Relaxed surfaces of SiTe5Ni3 (P31m)

Miller indices refer to the conventional cell with roughly a = 6.5 Å, c = 5.1 Å. A slab's termination, or an adsorbate's site, needn't be the most stable one. Unless it was free, the lattice is the bulk crystal's, which may come from another functional.

A (0001) slab (6 Ni, 2 Si and 10 Te atoms), relaxed in r2SCAN with the first 6 atoms held:
18
Lattice="6.4929 0 0 -3.2465 5.6231 0 0 0 21.946" pbc="T T F"
Te 2.094 0 9.74
Te -1.047 1.814 9.74
Te 2.199 3.809 9.74
Te 3.246 1.874 12.206
Te 0 3.749 12.206
Si 0 0 12.619
Te 3.246 1.874 6.98
Te 0 3.749 6.98
Si 0 0 7.7
Ni 4.294 0 8.361
Ni 1.099 1.904 8.361
Ni -2.147 3.719 8.361
Ni 4.329 0 13.529
Ni 1.082 1.874 13.529
Ni -2.165 3.749 13.529
Te 2.095 0 14.893
Te -1.047 1.814 14.893
Te 2.199 3.809 14.893

A (0001) slab (6 Ni, 2 Si and 10 Te atoms), relaxed in r2SCAN with the first 9 atoms held:
18
Lattice="6.4929 0 0 -3.2465 5.6231 0 0 0 21.946" pbc="T T F"
Te 3.246 1.874 5.73
Te 0 3.749 5.73
Si 0 0 6.45
Ni 4.294 0 7.111
Ni 1.099 1.904 7.111
Ni -2.147 3.719 7.111
Te 2.094 0 8.49
Te -1.047 1.814 8.49
Te 2.199 3.809 8.49
Te 3.246 1.874 11.516
Te 0 3.749 11.516
Si 0 0 12.142
Ni 4.306 0 12.864
Ni 1.094 1.894 12.864
Ni -2.153 3.729 12.864
Te 2.102 0 14.231
Te -1.051 1.821 14.231
Te 2.195 3.802 14.231

A (0001) slab with H added as an adsorbate (1 H, 6 Ni, 2 Si and 10 Te atoms), relaxed in r2SCAN with the first 9 atoms held:
19
Lattice="6.4929 0 0 -3.2465 5.6231 0 0 0 21.946" pbc="T T F"
Te 2.095 0 5.803
Te -1.047 1.814 5.803
Te 2.199 3.809 5.803
Ni 4.329 0 7.167
Ni 1.082 1.874 7.167
Ni -2.165 3.749 7.167
Si 0 0 8.077
Te 3.246 1.874 8.49
Te 0 3.749 8.49
Te 2.119 0.002 11.331
Te -1.062 1.84 11.331
Te 2.185 3.789 11.331
Ni 4.321 0.002 12.649
Ni 1.084 1.882 12.649
Ni -2.163 3.746 12.649
Si -0.002 0.003 13.51
Te 3.245 1.876 14.034
Te -0.001 3.751 14.034
H -0.002 0.004 15.015

A (0001) slab with H added as an adsorbate (1 H, 6 Ni, 2 Si and 10 Te atoms), relaxed in r2SCAN with the first 9 atoms held:
19
Lattice="6.4929 0 0 -3.2465 5.6231 0 0 0 21.946" pbc="T T F"
Te 2.095 0 5.803
Te -1.047 1.814 5.803
Te 2.199 3.809 5.803
Ni 4.329 0 7.167
Ni 1.082 1.874 7.167
Ni -2.165 3.749 7.167
Si 0 0 8.077
Te 3.246 1.874 8.49
Te 0 3.749 8.49
Te -1.182 2.047 11.417
Te 1.981 0.099 11.471
Te 2.17 3.957 11.471
Ni 4.21 0.144 12.752
Ni 1.017 2.049 12.752
Ni -2.218 3.842 12.945
Si -0.161 0.279 13.476
Te 3.112 1.915 14.196
Te 0.032 3.885 14.196
H -2.721 4.713 14.272

A (0001) slab with S added as an adsorbate (6 Ni, 1 S, 2 Si and 10 Te atoms), relaxed in r2SCAN with the first 9 atoms held:
19
Lattice="6.4929 0 0 -3.2465 5.6231 0 0 0 21.946" pbc="T T F"
Te 2.095 0 5.803
Te -1.047 1.814 5.803
Te 2.199 3.809 5.803
Ni 4.329 0 7.167
Ni 1.082 1.874 7.167
Ni -2.165 3.749 7.167
Si 0 0 8.077
Te 3.246 1.874 8.49
Te 0 3.749 8.49
Te 1.877 0.263 11.419
Te 2.08 4.129 11.419
Te -1.333 2.309 11.509
Ni 4.1 0.296 12.699
Ni 0.94 2.22 12.699
Ni -2.308 3.998 13.084
Si -0.277 0.479 13.442
Te 3.001 1.995 14.195
Te 0.018 4.021 14.195
S -2.924 5.065 15.102

A (0001) slab with S added as an adsorbate (6 Ni, 1 S, 2 Si and 10 Te atoms), relaxed in r2SCAN with the first 9 atoms held:
19
Lattice="6.4929 0 0 -3.2465 5.6231 0 0 0 21.946" pbc="T T F"
Te 2.095 0 5.803
Te -1.047 1.814 5.803
Te 2.199 3.809 5.803
Ni 4.329 0 7.167
Ni 1.082 1.874 7.167
Ni -2.165 3.749 7.167
Si 0 0 8.077
Te 3.246 1.874 8.49
Te 0 3.749 8.49
Te 2.082 0.003 11.312
Te 5.436 1.816 11.317
Te 2.19 3.814 11.313
Ni 4.317 0.002 12.639
Ni 1.073 1.878 12.639
Ni 4.319 3.751 12.641
Si 6.483 0.002 13.66
Te 3.236 1.876 14.012
Te -0.009 3.751 14.012
S 6.478 0.01 15.658

A (0001) slab (6 Ni, 2 Si and 10 Te atoms), relaxed in r2SCAN with the first 9 atoms held:
18
Lattice="6.4929 0 0 -3.2465 5.6231 0 0 0 21.946" pbc="T T F"
Te 2.095 0 5.803
Te -1.047 1.814 5.803
Te 2.199 3.809 5.803
Ni 4.329 0 7.167
Ni 1.082 1.874 7.167
Ni -2.165 3.749 7.167
Si 0 0 8.077
Te 3.246 1.874 8.49
Te 0 3.749 8.49
Te 2.109 0.003 11.454
Te -1.058 1.833 11.456
Te 2.19 3.797 11.454
Ni 4.294 0.002 12.807
Ni 1.098 1.906 12.807
Ni -2.149 3.722 12.808
Si -0.001 0.002 13.451
Te 3.245 1.876 14.179
Te 0 3.751 14.179

A (0001) slab (6 Ni, 2 Si and 10 Te atoms), relaxed in HSE06+D4 with the first 9 atoms held:
18
Lattice="6.4929 0 0 -3.2465 5.6231 0 0 0 21.946" pbc="T T F"
Te 2.095 0 5.803
Te -1.047 1.814 5.803
Te 2.199 3.809 5.803
Ni 4.329 0 7.167
Ni 1.082 1.874 7.167
Ni -2.165 3.749 7.167
Si 0 0 8.077
Te 3.246 1.874 8.49
Te 0 3.749 8.49
Te 2.069 0 11.066
Te -1.035 1.792 11.066
Te 2.212 3.831 11.066
Ni 4.284 0 12.38
Ni 1.105 1.913 12.38
Ni -2.142 3.71 12.38
Si 0 0 13.107
Te 3.246 1.874 13.719
Te 0 3.749 13.719

A (0001) slab with H added as an adsorbate (1 H, 6 Ni, 2 Si and 10 Te atoms), relaxed in HSE06+D4 with the first 9 atoms held:
19
Lattice="6.4929 0 0 -3.2465 5.6231 0 0 0 21.946" pbc="T T F"
Te 2.095 0 5.803
Te -1.047 1.814 5.803
Te 2.199 3.809 5.803
Ni 4.329 0 7.167
Ni 1.082 1.874 7.167
Ni -2.165 3.749 7.167
Si 0 0 8.077
Te 3.246 1.874 8.49
Te 0 3.749 8.49
Te -1.043 1.807 10.999
Te 2.203 3.809 10.996
Te -1.154 5.62 10.996
Ni 1.096 1.89 12.293
Ni -2.151 3.726 12.293
Ni 1.062 5.619 12.293
Si -3.244 5.619 13.132
Te 3.249 1.87 13.662
Te 0.002 3.745 13.662
H -3.245 5.62 14.634

A (0001) slab with S added as an adsorbate (6 Ni, 1 S, 2 Si and 10 Te atoms), relaxed in HSE06+D4 with the first 9 atoms held:
19
Lattice="6.4929 0 0 -3.2465 5.6231 0 0 0 21.946" pbc="T T F"
Te 2.095 0 5.803
Te -1.047 1.814 5.803
Te 2.199 3.809 5.803
Ni 4.329 0 7.167
Ni 1.082 1.874 7.167
Ni -2.165 3.749 7.167
Si 0 0 8.077
Te 3.246 1.874 8.49
Te 0 3.749 8.49
Te 1.985 0.051 11.036
Te 2.21 3.93 11.036
Te -1.186 2.054 11.098
Ni 4.216 0.064 12.292
Ni 1.083 2.004 12.292
Ni -2.156 3.734 12.667
Si -0.142 0.246 13.011
Te 3.139 1.766 13.76
Te 0.147 3.787 13.76
S -2.775 4.807 14.644
